Relaxed structures from a DFT study of these cases:
- a Ga vacancy with added H near the interface of amorphous SiO2 on amorphous InGaZnO4 (model 2)
- a Ga vacancy near the interface of amorphous SiO2 on amorphous InGaZnO4 (model 2)

They can include metastable forms and reference structures, such as a clean host or a free molecule. Learned potentials proposed many of the starting structures, and made any amorphous part.

A periodic cell (Ga19In20O150Si35Zn20, charge +1, net moment 2 μB), relaxed in HSE06:
244
Lattice="11 0 0 0 11 0 0 0 26.7144" pbc="T T T"
In 8.348 5.79 0.077
In 10.953 9.074 0.063
Zn 9.005 1.188 0.194
O 6.937 1.495 0.164
Zn 10.72 3.549 0.57
O 7.17 3.99 0.589
O 6.646 6.931 0.705
Zn 5.843 0.149 0.859
O 6.772 9.489 0.879
O 9.701 10.59 1.016
Ga 2.513 10.546 1.057
Zn 2.694 7.612 1.158
O 9.72 7.899 1.33
O 4.214 0.009 1.749
O 9.534 2.433 1.742
Zn 2.379 2.548 1.698
O 3.969 6.297 1.697
O 1.477 9.177 1.791
O 1.048 4.067 1.962
O 9.062 5.373 2.046
O 1.627 0.861 2.153
Zn 10.699 6.619 2.337
In 8.434 9.276 2.27
Zn 10.548 0.754 2.427
In 7.907 3.431 2.562
In 5.742 6.629 2.589
O 1.493 6.832 2.916
O 3.51 3.323 3.005
In 2.843 5.26 3.134
O 6.653 2.016 3.425
Ga 4.572 10.21 3.4
O 7.459 7.621 3.457
Ga 1.665 8.576 3.618
O 8.916 10.808 3.614
In 0.134 3.59 3.728
O 6.79 5.053 3.663
O 3.562 8.703 3.708
O 6.37 10.139 3.712
Ga 8.521 5.996 3.8
Zn 4.816 2.325 3.948
O 0.12 1.631 4.221
Zn 1.895 0.786 4.254
O 9.209 4.047 4.284
O 4.44 6.161 4.432
O 10.098 6.708 4.407
O 3.864 0.561 4.451
Ga 7.354 0.627 4.452
O 0.947 9.974 4.622
O 1.585 4.593 5.041
Zn 6.877 8.641 5.116
Zn 10.095 0.113 5.18
Ga 5.78 5.08 5.33
Ga 3.717 7.616 5.463
O 1.796 7.744 5.54
O 4.679 3.524 5.637
O 8.604 1.333 5.798
O 5.04 8.893 5.958
O 6.177 0.758 6.102
Ga 2.808 3.543 6.061
In 0.287 6.28 6.095
O 2.314 1.761 6.198
In 9.139 3.283 6.236
O 6.638 6.595 6.18
O 8.291 9.458 6.179
In 4.302 10.905 6.425
O 7.134 4.078 6.465
Ga 1.101 9.423 6.471
O 0.018 10.923 6.919
Zn 6.133 2.517 6.956
O 9.549 5.287 6.975
O 3.944 6.633 7.077
Zn 7.821 0.192 7.294
O 2.699 9.834 7.286
Ga 0.883 1.461 7.391
O 10.831 2.959 7.38
Ga 7.731 5.688 7.388
Zn 5.549 7.633 7.537
O 10.906 8.304 7.555
Ga 9.065 8.714 7.64
O 2.936 3.99 7.821
O 1.155 6.046 8.101
O 4.472 0.629 8.441
Ga 2.992 5.77 8.359
O 8.281 7.248 8.409
O 7.366 1.823 8.49
Zn 10.976 4.471 8.695
Zn 3.341 2.372 8.845
O 8.344 9.954 8.852
O 5.451 8.796 8.994
O 1.687 1.411 9.071
O 6.885 5.341 9.089
In 3.564 9.696 9.175
Ga 0.631 7.67 9.288
O 4.957 3.027 9.697
O 9.197 4.225 9.727
O 9.964 1.392 9.841
Ga 8.55 2.54 9.78
O 2.464 7.882 9.765
In 5.881 1.215 9.918
O 4.028 5.813 9.913
Ga 8.632 6.003 9.863
Ga 5.501 4.718 10.14
Zn 9.715 10.516 10.141
O 10.46 6.533 10.152
In 7.002 8.82 10.338
Ga 0.591 2.074 10.406
O 0.859 3.863 10.43
O 0.115 9.188 10.495
O 3.354 10.621 10.998
O 7.988 7.083 11.229
O 6.078 10.614 11.215
O 7.515 2.059 11.261
Ga 3.544 7.09 11.27
Zn 0.37 5.257 11.556
O 8.585 9.726 11.633
O 3.168 2.865 11.843
O 5.315 7.837 11.796
In 1.506 10.119 11.783
O 0.752 1.106 11.939
O 5.987 4.777 11.923
O 3.985 2.1 12.25
In 9.714 8.059 12.264
O 2.711 5.829 12.423
O 2.798 8.483 12.52
In 4.522 9.716 12.534
In 7.507 0.322 12.605
Zn 7.088 3.39 12.744
In 6.773 6.437 12.875
O 10.892 6.5 12.852
Zn 1.496 7.291 13.456
O 0.355 9.202 13.477
O 6.339 1.886 13.667
In 0.903 1.87 13.845
O 8.177 4.61 13.797
O 2.142 0.06 13.931
O 10.382 3.153 13.92
O 8.256 7.575 13.884
O 8.769 0.314 14.133
O 5.597 10.535 14.073
In 3.442 5.238 14.209
O 5.285 6.368 14.442
O 2.44 3.287 14.524
Si 1.094 10.067 14.651
Si 5.67 0.981 14.822
Si 9.253 3.894 14.801
O 2.246 6.646 15.229
O 0.043 0.146 15.283
O 4.228 1.537 15.313
Si 9.44 10.764 15.441
Si 8.25 7.957 15.461
O 8.377 2.864 15.724
O 9.274 9.178 15.667
Si 3.299 2.727 15.793
Si 5.383 7.361 15.757
O 6.689 8.274 15.782
O 4.131 8.374 15.761
O 1.633 9.133 15.83
O 10.02 4.832 15.92
O 4.165 4.117 16.119
O 6.536 1.017 16.185
Si 2.629 7.917 16.17
O 8.615 6.846 16.548
Si 7.914 1.684 16.71
O 8.997 0.5 16.789
O 2.345 2.281 16.986
O 5.259 6.354 17.017
Si 9.495 5.669 17.2
Si 4.847 4.867 17.447
O 2.58 7.614 17.728
O 6.102 4.036 17.922
O 7.818 2.217 18.225
O 8.588 4.772 18.181
O 10.622 6.315 18.171
O 0.488 0.91 18.251
Si 1.769 1.902 18.448
O 3.734 4.873 18.593
Si 7.496 3.717 18.684
O 1.297 3.253 19.183
O 2.918 1.132 19.306
Si 2.618 7.979 19.298
O 9.902 9.815 19.266
Si 10.789 0.163 19.514
O 3.075 9.499 19.541
Si 10.894 6.631 19.747
O 1.164 7.618 19.871
Si 3.827 5.449 20.119
O 3.672 7.043 20.061
O 9.851 1.204 20.334
O 7.383 3.779 20.28
Si 2.635 10.86 20.292
O 0.149 5.213 20.509
O 9.717 7.487 20.468
O 1.042 10.798 20.493
Si 1.242 4.018 20.609
Si 9.324 9.049 20.612
O 5.269 5.206 20.719
O 2.671 4.701 20.942
O 7.733 9.111 20.951
Si 6.462 4.422 21.435
O 3.34 0.049 21.72
O 0.992 2.886 21.736
Si 9.386 0.648 21.788
O 9.877 10.056 21.817
O 7.773 0.582 21.914
O 5.63 9.961 22.203
Si 7.226 10.059 22.191
O 5.803 3.228 22.293
O 7.269 5.484 22.305
O 10.036 1.582 22.922
Si 4.392 10.721 22.895
Si 0.465 2.313 23.145
O 9.574 5 23.399
O 8.79 7.415 23.373
Si 8.224 5.899 23.532
O 4.952 1.075 23.576
Si 5.292 2.641 23.679
O 7.802 9.738 23.678
O 1.371 1.263 24.005
O 3.749 9.818 24.067
O 3.913 3.358 24.195
O 0.477 3.534 24.186
O 0.897 6.05 24.262
Si 8.826 8.685 24.373
Si 10.747 4.928 24.477
O 6.437 2.923 24.797
O 3.215 7.326 24.756
O 7.522 5.663 24.936
O 10.247 9.208 24.855
Si 3.946 8.703 25.222
Si 2.026 6.403 25.36
O 5.542 8.441 25.398
Si 1.16 1.309 25.623
Si 3.415 3.55 25.712
O 8.111 8.197 25.774
O 2.709 4.984 25.899
O 10.2 4.942 26.024
O 10.739 1.88 26.136
O 2.338 2.387 26.248
O 1.456 10.858 26.256
Si 6.315 2.955 26.41
Si 6.681 8.274 26.507
O 1.298 7.195 26.563
O 4.701 3.207 26.688
O 3.452 9.14 26.693

A periodic cell (Ga19In20O150Si35Zn20, charge +1, net moment 2 μB), relaxed in HSE06:
244
Lattice="11 0 0 0 11 0 0 0 26.7144" pbc="T T T"
In 8.354 5.785 0.07
In 10.96 9.075 0.059
Zn 9.011 1.188 0.192
O 6.944 1.492 0.163
Zn 10.729 3.548 0.566
O 7.178 3.988 0.586
O 6.655 6.927 0.701
Zn 5.851 0.144 0.854
O 6.781 9.486 0.874
O 9.708 10.591 1.013
Ga 2.522 10.542 1.057
Zn 2.7 7.608 1.159
O 9.732 7.901 1.329
O 4.223 0.01 1.747
O 9.544 2.431 1.739
Zn 2.389 2.545 1.692
O 3.98 6.294 1.693
O 1.484 9.176 1.792
O 1.06 4.066 1.956
O 9.075 5.373 2.038
O 1.636 0.859 2.151
Zn 10.714 6.619 2.329
In 8.443 9.277 2.267
Zn 10.558 0.753 2.425
In 7.92 3.432 2.56
In 5.754 6.63 2.585
O 1.506 6.829 2.915
O 3.52 3.32 2.998
In 2.858 5.257 3.13
O 6.667 2.017 3.425
Ga 4.585 10.209 3.397
O 7.473 7.622 3.451
Ga 1.676 8.574 3.617
O 8.93 10.809 3.612
In 0.15 3.589 3.723
O 6.805 5.054 3.654
O 3.574 8.701 3.703
O 6.384 10.138 3.703
Ga 8.537 5.998 3.791
Zn 4.828 2.322 3.936
O 0.132 1.631 4.221
Zn 1.906 0.785 4.252
O 9.227 4.049 4.277
O 3.877 0.56 4.448
Ga 7.369 0.625 4.446
O 4.454 6.16 4.426
O 10.114 6.708 4.4
O 0.96 9.974 4.622
O 1.604 4.589 5.039
Zn 6.892 8.641 5.112
Zn 10.106 0.114 5.18
Ga 5.798 5.082 5.32
Ga 3.732 7.617 5.457
O 1.811 7.744 5.538
O 4.697 3.522 5.627
O 8.617 1.339 5.798
O 5.053 8.897 5.952
O 6.193 0.748 6.094
Ga 2.827 3.538 6.062
In 0.307 6.276 6.087
O 2.327 1.758 6.197
In 9.165 3.288 6.231
O 6.654 6.602 6.166
O 8.309 9.461 6.171
O 7.154 4.084 6.444
In 4.311 10.909 6.424
Ga 1.115 9.424 6.47
Zn 6.159 2.516 6.915
O 0.031 10.925 6.918
O 9.567 5.292 6.966
O 3.965 6.633 7.07
Zn 7.834 0.196 7.29
O 2.712 9.833 7.287
Ga 0.897 1.464 7.392
O 10.856 2.971 7.381
Ga 7.751 5.696 7.369
Zn 5.565 7.638 7.53
O 10.923 8.306 7.556
Ga 9.082 8.718 7.633
O 2.973 3.985 7.821
O 1.18 6.042 8.089
O 4.481 0.636 8.439
Ga 3.014 5.768 8.352
O 8.295 7.253 8.399
O 7.363 1.838 8.478
Zn 10.995 4.482 8.71
O 8.357 9.96 8.844
Zn 3.348 2.376 8.87
O 5.459 8.802 8.987
O 1.699 1.405 9.073
O 6.9 5.337 9.058
In 3.574 9.704 9.177
Ga 0.643 7.666 9.284
O 9.212 4.225 9.726
O 9.975 1.393 9.802
Ga 8.561 2.542 9.765
O 4.936 3.024 9.771
O 2.472 7.888 9.767
In 5.891 1.224 9.91
O 4.041 5.816 9.913
Ga 8.64 6.004 9.855
Ga 5.522 4.725 10.121
O 10.483 6.5 10.121
Zn 9.728 10.522 10.137
In 7.017 8.833 10.322
Ga 0.594 2.065 10.402
O 0.895 3.848 10.448
O 0.11 9.173 10.504
O 3.35 10.625 11.001
O 7.539 2.057 11.25
O 8.006 7.108 11.21
O 6.078 10.617 11.204
Ga 3.542 7.091 11.27
Zn 0.391 5.258 11.556
O 8.591 9.746 11.627
O 5.313 7.84 11.793
In 1.503 10.117 11.789
O 0.701 1.084 11.933
O 6.098 4.812 11.866
O 3.337 2.244 12.085
In 9.715 8.076 12.263
O 4.021 3.165 12.395
O 2.698 5.835 12.422
O 2.794 8.488 12.522
In 4.523 9.716 12.526
In 7.506 0.33 12.592
Zn 7.117 3.4 12.73
O 10.886 6.508 12.837
In 6.775 6.464 12.866
Zn 1.482 7.306 13.455
O 0.344 9.199 13.489
O 6.302 1.891 13.611
In 0.877 1.869 13.835
O 8.166 4.618 13.819
O 2.107 0.072 13.94
O 10.352 3.146 13.901
O 8.254 7.586 13.877
O 5.574 10.543 14.07
O 8.722 0.295 14.153
In 3.402 5.245 14.224
O 5.263 6.367 14.427
O 2.356 3.313 14.57
Si 1.066 10.075 14.665
Si 5.641 1.004 14.787
Si 9.246 3.891 14.804
O 4.193 1.573 15.247
O 2.219 6.663 15.233
O 0.005 0.144 15.294
Si 8.239 7.946 15.46
Si 9.406 10.751 15.456
O 8.379 2.854 15.727
Si 5.363 7.36 15.742
O 4.116 8.38 15.748
O 9.264 9.163 15.684
Si 3.264 2.735 15.792
O 6.676 8.264 15.77
O 1.62 9.15 15.844
O 10.027 4.82 15.922
O 4.137 4.123 16.119
O 6.492 1.058 16.159
Si 2.616 7.932 16.172
O 8.597 6.821 16.535
Si 7.881 1.683 16.705
O 8.943 0.48 16.801
O 2.358 2.254 17.006
O 5.23 6.359 17.005
Si 9.49 5.659 17.196
Si 4.828 4.872 17.443
O 2.579 7.624 17.73
O 6.094 4.054 17.91
O 7.781 2.212 18.221
O 8.589 4.757 18.178
O 10.609 6.318 18.167
O 0.483 0.902 18.26
Si 1.765 1.893 18.462
O 3.726 4.873 18.598
Si 7.481 3.718 18.677
O 1.29 3.251 19.182
O 2.909 1.131 19.331
Si 2.61 7.98 19.302
O 9.895 9.81 19.27
Si 10.782 0.157 19.523
O 3.067 9.498 19.554
Si 10.884 6.628 19.744
O 1.153 7.616 19.867
Si 3.817 5.447 20.124
O 3.661 7.042 20.066
O 9.841 1.199 20.339
O 7.368 3.782 20.272
Si 2.625 10.855 20.309
O 0.14 5.21 20.504
O 9.707 7.482 20.468
O 1.031 10.791 20.505
Si 1.233 4.016 20.608
Si 9.315 9.044 20.616
O 5.258 5.207 20.729
O 2.661 4.699 20.945
O 7.724 9.108 20.954
Si 6.457 4.423 21.435
O 3.329 0.043 21.736
O 0.982 2.881 21.732
Si 9.379 0.643 21.794
O 9.868 10.05 21.821
O 7.766 0.578 21.922
O 5.624 9.957 22.209
Si 7.22 10.055 22.196
O 5.807 3.225 22.293
O 7.274 5.482 22.299
O 10.034 1.576 22.928
Si 4.389 10.719 22.904
Si 0.463 2.308 23.144
O 9.58 5 23.393
O 8.796 7.413 23.368
Si 8.229 5.896 23.526
O 4.954 1.074 23.58
Si 5.296 2.64 23.68
O 7.799 9.732 23.681
O 1.374 1.259 24.002
O 3.75 9.818 24.079
O 3.918 3.359 24.194
O 0.481 3.531 24.182
O 0.904 6.048 24.261
Si 8.831 8.682 24.37
Si 10.752 4.926 24.473
O 6.443 2.92 24.796
O 3.221 7.322 24.759
O 7.527 5.659 24.929
O 10.252 9.209 24.851
Si 3.952 8.697 25.227
Si 2.031 6.4 25.361
O 5.549 8.436 25.396
Si 1.167 1.305 25.621
Si 3.421 3.548 25.711
O 8.12 8.19 25.771
O 2.713 4.981 25.9
O 10.206 4.939 26.02
O 10.748 1.877 26.134
O 2.345 2.382 26.244
O 1.465 10.854 26.255
Si 6.322 2.952 26.408
Si 6.69 8.27 26.504
O 1.303 7.193 26.563
O 4.708 3.205 26.687
O 3.462 9.134 26.699

A periodic cell (Ga19In20O150Si35Zn20, net moment 1 μB), relaxed in HSE06:
244
Lattice="11 0 0 0 11 0 0 0 26.7144" pbc="T T T"
In 0.005 9.038 0.048
O 6.967 1.424 0.146
In 8.375 5.694 0.067
O 3.541 9.058 0.11
Zn 9.029 1.145 0.207
Zn 10.727 3.506 0.601
O 7.218 3.921 0.59
O 6.757 6.88 0.749
Zn 5.883 0.107 0.915
O 6.815 9.441 0.926
O 9.767 10.549 0.991
Ga 2.562 10.523 1.08
Zn 2.696 7.558 1.192
O 9.794 7.851 1.325
Zn 2.37 2.564 1.703
O 3.999 6.263 1.705
O 4.249 0.008 1.802
O 9.517 2.397 1.756
O 1.49 9.165 1.785
O 1.012 4.058 2.01
O 1.67 0.852 2.148
O 9.084 5.324 2.066
Zn 10.733 6.542 2.332
In 8.526 9.215 2.262
Zn 10.595 0.74 2.401
In 7.906 3.41 2.616
In 5.765 6.648 2.591
O 1.523 6.825 2.921
O 3.522 3.334 2.982
In 2.873 5.257 3.178
O 6.598 2.005 3.413
O 7.484 7.64 3.462
Ga 4.554 10.277 3.486
O 8.896 10.812 3.525
Ga 1.656 8.576 3.604
O 6.773 5.074 3.661
In 0.083 3.602 3.792
Ga 8.513 5.977 3.802
O 3.541 8.77 3.779
O 6.326 10.165 3.876
Zn 4.799 2.394 4.049
O 0.156 1.625 4.199
Zn 1.926 0.818 4.265
Ga 7.36 0.645 4.427
O 9.166 4.041 4.372
O 4.453 6.269 4.412
O 10.092 6.713 4.385
O 0.882 9.983 4.549
O 3.872 0.615 4.552
Zn 10.058 0.126 5.103
O 1.533 4.647 5.066
Zn 6.881 8.644 5.167
Ga 5.73 5.17 5.349
Ga 3.706 7.686 5.481
O 1.781 7.764 5.548
O 8.597 1.365 5.649
O 4.561 3.669 5.61
Ga 2.758 3.634 6.123
In 0.233 6.297 6.089
O 5 8.961 6.108
O 8.294 9.575 6.13
O 2.3 1.842 6.217
O 6.621 6.76 6.17
O 6.16 0.948 6.346
In 9.021 3.269 6.411
O 7.042 4.252 6.408
Ga 1.037 9.462 6.369
In 4.353 10.991 6.575
O 10.949 10.971 6.872
O 9.532 5.31 7.002
O 3.964 6.553 7.013
Zn 6.157 2.716 7.224
O 2.591 9.997 7.168
Zn 7.895 0.412 7.313
Ga 0.857 1.484 7.323
Ga 7.766 5.832 7.306
O 10.854 2.992 7.43
O 10.88 8.356 7.453
Zn 5.459 7.699 7.592
Ga 9.069 8.857 7.587
O 2.707 4.084 7.897
O 1.006 6.089 8.14
O 8.055 2.296 8.159
Ga 2.891 5.953 8.355
O 8.3 7.386 8.36
O 4.307 0.573 8.68
Zn 0.182 4.401 8.735
O 8.401 10.12 8.809
Zn 3.331 2.543 8.909
O 5.354 3.123 8.934
O 1.669 1.285 9.038
O 7.173 5.316 9.05
Ga 0.66 7.789 9.181
In 2.692 10.287 9.192
O 2.556 7.829 9.28
O 5.422 8.279 9.37
Ga 8.667 2.743 9.825
Ga 5.651 4.726 9.812
Ga 8.748 6.209 9.839
O 3.989 5.627 9.873
O 0.645 9.713 9.994
O 9.493 4.45 10.108
Zn 9.825 10.604 10.084
O 10.03 1.54 10.204
In 5.45 1.455 10.328
O 10.358 7.165 10.296
In 7.115 8.979 10.352
Ga 0.775 2.047 10.484
O 1.084 3.858 10.497
Ga 4.039 7.904 10.592
O 3.694 2.45 10.896
O 7.382 2.272 11.084
O 6.215 10.732 11.094
O 7.867 7.086 11.217
O 3.31 9.666 11.152
O 8.79 9.7 11.546
In 3.297 4.359 11.574
O 5.622 4.723 11.693
Zn 10.773 4.721 11.777
O 2.886 6.772 11.842
In 1.436 10.165 11.916
O 1.121 1.207 12.083
O 5.298 8.033 12.073
In 9.694 7.861 12.364
In 7.569 0.367 12.487
Zn 6.829 3.453 12.642
In 6.644 6.441 12.797
O 10.799 6.21 12.922
O 2.667 7.325 12.991
O 2.009 4.256 13.107
O 0.263 9.073 13.265
O 6.213 1.849 13.435
In 4.273 9.236 13.427
O 10.227 3.494 13.518
O 7.996 4.775 13.451
In 1.031 2.495 13.691
O 9.04 0.646 13.789
O 8.166 7.63 13.86
O 2.437 10.199 13.855
Zn 1.262 5.825 14.097
O 5.679 10.525 14.129
O 5.431 6.154 14.366
Si 9.097 4.16 14.497
Si 1.059 9.685 14.579
Si 5.613 1.04 14.713
O 4.115 1.512 15.081
O 0.159 10.914 15.097
Si 9.523 10.979 15.152
O 8.249 3.103 15.386
O 3.932 8.066 15.387
Si 8.065 8.153 15.388
O 8.845 9.55 15.423
O 1.726 2.579 15.509
Si 5.287 7.103 15.619
O 9.805 5.099 15.653
O 2.046 6.176 15.744
O 6.484 8.186 15.768
O 1.371 8.698 15.777
O 6.568 1.226 16.014
Si 3.216 2.468 16.044
O 4.015 3.872 16.201
Si 2.504 7.608 16.189
O 9.183 0.887 16.431
Si 7.962 1.93 16.454
O 8.752 7.252 16.524
O 5.071 6.229 16.945
Si 9.385 5.874 17.038
Si 4.639 4.739 17.398
O 3.059 1.814 17.507
O 2.862 7.836 17.729
O 8.311 5.048 17.905
O 7.944 2.451 17.976
O 5.93 3.996 17.98
O 10.569 6.238 18.081
O 0.732 0.734 18.391
Si 7.423 3.865 18.538
O 3.613 4.88 18.628
Si 2.007 1.731 18.702
O 1.395 3.146 19.19
Si 2.691 7.969 19.315
O 9.913 9.753 19.27
Si 10.874 0.042 19.578
Si 10.909 6.566 19.638
O 1.183 7.55 19.688
O 3.112 9.458 19.742
O 2.918 1.109 19.891
Si 3.807 5.403 20.146
O 3.659 7 20.148
O 7.458 3.884 20.153
O 9.913 1.117 20.337
O 0.181 5.153 20.401
O 9.754 7.416 20.422
Si 1.269 3.958 20.584
Si 9.322 8.966 20.6
Si 2.593 10.707 20.608
O 5.26 5.141 20.726
O 0.993 10.58 20.672
O 2.672 4.649 21.008
O 7.726 9.017 20.952
Si 6.532 4.426 21.366
O 0.939 2.861 21.734
Si 9.394 0.573 21.776
O 9.832 9.966 21.832
O 7.777 0.514 21.871
O 3.212 10.774 22.072
Si 7.246 9.992 22.187
O 5.967 3.204 22.265
O 7.322 5.493 22.259
O 5.646 9.894 22.255
O 10.029 1.504 22.928
Si 4.469 10.66 23.043
Si 0.448 2.265 23.14
O 9.605 4.988 23.398
O 8.831 7.403 23.373
O 5.054 1.078 23.533
Si 8.254 5.888 23.511
Si 5.403 2.638 23.642
O 7.823 9.71 23.688
O 1.372 1.229 24.003
O 4.016 3.349 24.164
O 0.46 3.478 24.193
O 0.939 5.997 24.27
O 3.947 9.883 24.346
Si 8.871 8.672 24.373
Si 10.772 4.89 24.479
O 6.527 2.897 24.791
O 3.23 7.343 24.778
O 10.301 9.191 24.839
O 7.549 5.653 24.916
Si 4.028 8.64 25.35
Si 2.07 6.369 25.362
O 5.6 8.279 25.476
Si 1.214 1.281 25.625
Si 3.486 3.518 25.677
O 8.181 8.196 25.791
O 2.788 4.959 25.871
O 10.229 4.897 26.03
O 10.802 1.834 26.186
O 2.389 2.377 26.216
O 1.554 10.83 26.247
Si 6.367 2.894 26.399
O 1.328 7.142 26.57
Si 6.769 8.221 26.553
O 4.758 3.158 26.662

A periodic cell (Ga19In20O150Si35Zn20, net moment 1 μB), relaxed in HSE06:
244
Lattice="11 0 0 0 11 0 0 0 26.7144" pbc="T T T"
O 3.472 9.127 0.016
In 8.3 5.722 0.066
In 10.973 9.061 0.079
Zn 8.976 1.173 0.21
O 6.92 1.429 0.155
Zn 10.663 3.538 0.64
O 7.179 3.927 0.564
O 6.638 6.898 0.705
Zn 5.84 0.12 0.944
O 6.78 9.461 0.916
O 9.711 10.578 0.99
Ga 2.524 10.543 1.066
Zn 2.676 7.607 1.19
O 9.765 7.892 1.356
Zn 2.302 2.613 1.732
O 3.958 6.313 1.715
O 4.196 0.021 1.803
O 9.456 2.411 1.76
O 1.479 9.184 1.801
O 1.591 0.88 2.1
O 0.935 4.079 2.052
O 9.017 5.367 2.059
Zn 10.698 6.563 2.344
In 8.491 9.274 2.275
Zn 10.502 0.787 2.44
In 7.876 3.465 2.623
In 5.724 6.703 2.602
O 3.508 3.387 2.944
O 1.487 6.845 2.94
In 2.858 5.303 3.215
O 6.574 2.076 3.439
O 7.454 7.697 3.44
Ga 4.536 10.32 3.506
Ga 1.637 8.585 3.638
O 8.913 10.874 3.557
O 6.747 5.124 3.662
O 3.527 8.806 3.747
Ga 8.476 6.022 3.82
O 6.33 10.273 3.816
In 0.072 3.641 3.882
Zn 1.883 0.739 4.108
Zn 4.766 2.466 4.057
O 0.2 1.657 4.261
O 9.131 4.064 4.386
O 4.436 6.322 4.42
O 10.065 6.737 4.388
O 3.788 0.682 4.515
Ga 7.357 0.732 4.456
O 0.894 10.006 4.595
O 1.541 4.671 5.094
Zn 6.864 8.733 5.123
Zn 10.067 0.161 5.179
Ga 5.717 5.2 5.351
Ga 3.722 7.766 5.483
O 4.508 3.755 5.582
O 1.79 7.812 5.56
O 8.597 1.395 5.71
O 5.013 9.075 6.002
In 0.176 6.389 6.133
O 6.647 6.789 6.1
O 8.271 9.632 6.122
Ga 2.763 3.735 6.189
O 6.112 1.069 6.355
In 4.277 0.138 6.548
In 9.004 3.308 6.472
O 6.967 4.243 6.454
Ga 1.105 9.496 6.456
O 2.559 1.906 6.579
O 0.03 0.007 6.91
O 9.474 5.346 6.988
O 4.008 6.714 7.043
Zn 7.798 0.446 7.338
O 10.942 3.027 7.308
Ga 7.715 5.849 7.298
O 2.679 9.967 7.287
Ga 0.927 1.484 7.44
O 10.826 8.383 7.429
Zn 6.146 2.765 7.472
Zn 5.591 7.793 7.516
Ga 9.012 8.887 7.588
O 2.745 4.242 7.972
O 1.052 6.173 8.079
O 7.997 2.359 8.233
Ga 2.959 6.162 8.423
O 8.217 7.429 8.363
Zn 0.668 4.314 8.583
O 4.434 0.615 8.681
Zn 3.329 2.423 8.663
O 8.359 10.172 8.805
O 7.024 5.365 8.989
O 5.456 8.79 9.085
O 1.661 1.501 9.158
Ga 0.587 7.83 9.199
In 3.553 9.667 9.192
O 5.162 3.075 9.253
O 2.472 7.825 9.429
Ga 8.598 6.169 9.841
Ga 8.547 2.767 9.943
O 4.15 5.911 9.87
Ga 5.585 4.76 9.964
Zn 9.832 10.639 10.025
O 0.43 9.559 10.083
O 10.334 6.958 10.239
O 9.911 1.557 10.265
In 7.058 8.996 10.338
O 9.128 4.457 10.409
In 5.262 1.231 10.534
O 0.864 3.912 10.472
Ga 0.646 2.12 10.557
O 3.537 10.605 11.076
O 7.273 2.087 11.165
O 7.884 7.224 11.203
Ga 3.732 6.933 11.388
Zn 10.743 5.07 11.484
O 8.777 9.781 11.544
O 6.146 10.571 11.457
O 6.086 4.831 11.704
In 1.592 10.115 11.715
O 3.982 2.457 11.999
O 5.291 7.803 12.034
O 1.006 1.144 12.064
O 2.673 8.262 12.243
In 9.704 8.001 12.252
O 2.848 5.631 12.379
In 7.788 0.414 12.48
Zn 6.832 3.354 12.744
In 6.782 6.414 12.848
In 4.427 9.608 12.798
O 4.562 3.169 12.911
O 10.774 6.356 12.857
Zn 1.533 6.892 13.221
O 0.286 9.208 13.279
O 6.549 1.641 13.714
O 7.965 4.689 13.714
O 9.328 0.649 13.835
O 10.272 3.418 13.797
O 2.524 10.451 13.802
In 0.564 1.903 13.876
O 8.264 7.588 13.873
In 3.516 4.85 14.088
O 5.632 10.324 14.295
O 5.321 6.097 14.424
Si 1.236 9.79 14.472
O 2.273 2.94 14.598
Si 9.098 4.062 14.697
Si 5.799 0.799 14.888
O 2.257 6.283 15.111
O 0.345 0.028 15.159
Si 9.664 10.925 15.219
O 4.357 1.413 15.338
Si 8.201 8.083 15.405
O 8.994 9.492 15.418
O 8.252 2.985 15.585
O 1.48 8.726 15.644
Si 5.343 7.112 15.702
O 4.054 8.091 15.656
Si 3.263 2.466 15.787
O 9.805 4.991 15.849
O 6.625 8.063 15.786
Si 2.553 7.58 16.031
O 4.069 3.91 16.086
O 6.733 0.918 16.228
O 9.332 0.797 16.519
Si 8.052 1.774 16.612
O 8.87 7.233 16.59
O 5.222 6.131 16.992
O 2.416 2.021 17.053
Si 9.379 5.822 17.163
Si 4.769 4.648 17.398
O 2.494 7.407 17.624
O 5.992 3.763 17.898
O 8.25 5.032 18.012
O 8.07 2.341 18.123
O 10.555 6.149 18.222
O 0.508 0.739 18.292
Si 1.784 1.736 18.497
Si 7.459 3.755 18.59
O 3.685 4.688 18.573
O 1.296 3.107 19.191
Si 2.58 7.822 19.178
O 9.854 9.696 19.293
O 2.908 0.989 19.398
O 3.032 9.349 19.424
Si 10.791 0.01 19.548
Si 10.874 6.502 19.771
O 1.15 7.483 19.826
O 3.652 6.912 19.948
Si 3.81 5.323 20.068
O 7.403 3.789 20.197
Si 2.62 10.657 20.286
O 9.884 1.087 20.355
O 0.144 5.084 20.529
O 9.725 7.375 20.522
O 1.03 10.582 20.514
Si 1.244 3.894 20.607
O 5.257 5.13 20.682
Si 9.311 8.932 20.657
O 2.669 4.593 20.932
O 7.724 8.995 21.006
Si 6.484 4.388 21.387
O 0.994 2.776 21.746
O 3.326 10.8 21.711
Si 9.388 0.554 21.805
O 9.867 9.957 21.846
O 7.772 0.492 21.897
Si 7.234 9.977 22.228
O 5.858 3.194 22.272
O 7.287 5.458 22.257
O 5.644 9.859 22.259
O 10.018 1.505 22.936
Si 4.39 10.635 22.901
Si 0.443 2.25 23.162
O 9.57 4.985 23.402
O 8.769 7.389 23.38
O 4.916 1.051 23.469
Si 8.209 5.867 23.516
Si 5.3 2.601 23.644
O 7.825 9.715 23.72
O 1.351 1.22 24.033
O 3.76 9.807 24.127
O 3.929 3.325 24.178
O 0.443 3.493 24.171
O 0.9 6.004 24.288
Si 8.839 8.642 24.401
Si 10.735 4.892 24.49
O 6.439 2.833 24.778
O 3.218 7.31 24.783
O 7.487 5.621 24.906
O 10.273 9.141 24.862
Si 3.958 8.678 25.265
Si 2.035 6.371 25.381
O 5.556 8.421 25.421
Si 1.153 1.294 25.655
Si 3.428 3.514 25.701
O 8.123 8.158 25.8
O 2.734 4.954 25.893
O 10.172 4.903 26.031
O 10.739 1.871 26.176
O 2.333 2.377 26.244
O 1.468 10.835 26.26
Si 6.316 2.89 26.395
Si 6.693 8.255 26.535
O 1.305 7.161 26.581
O 4.711 3.163 26.665
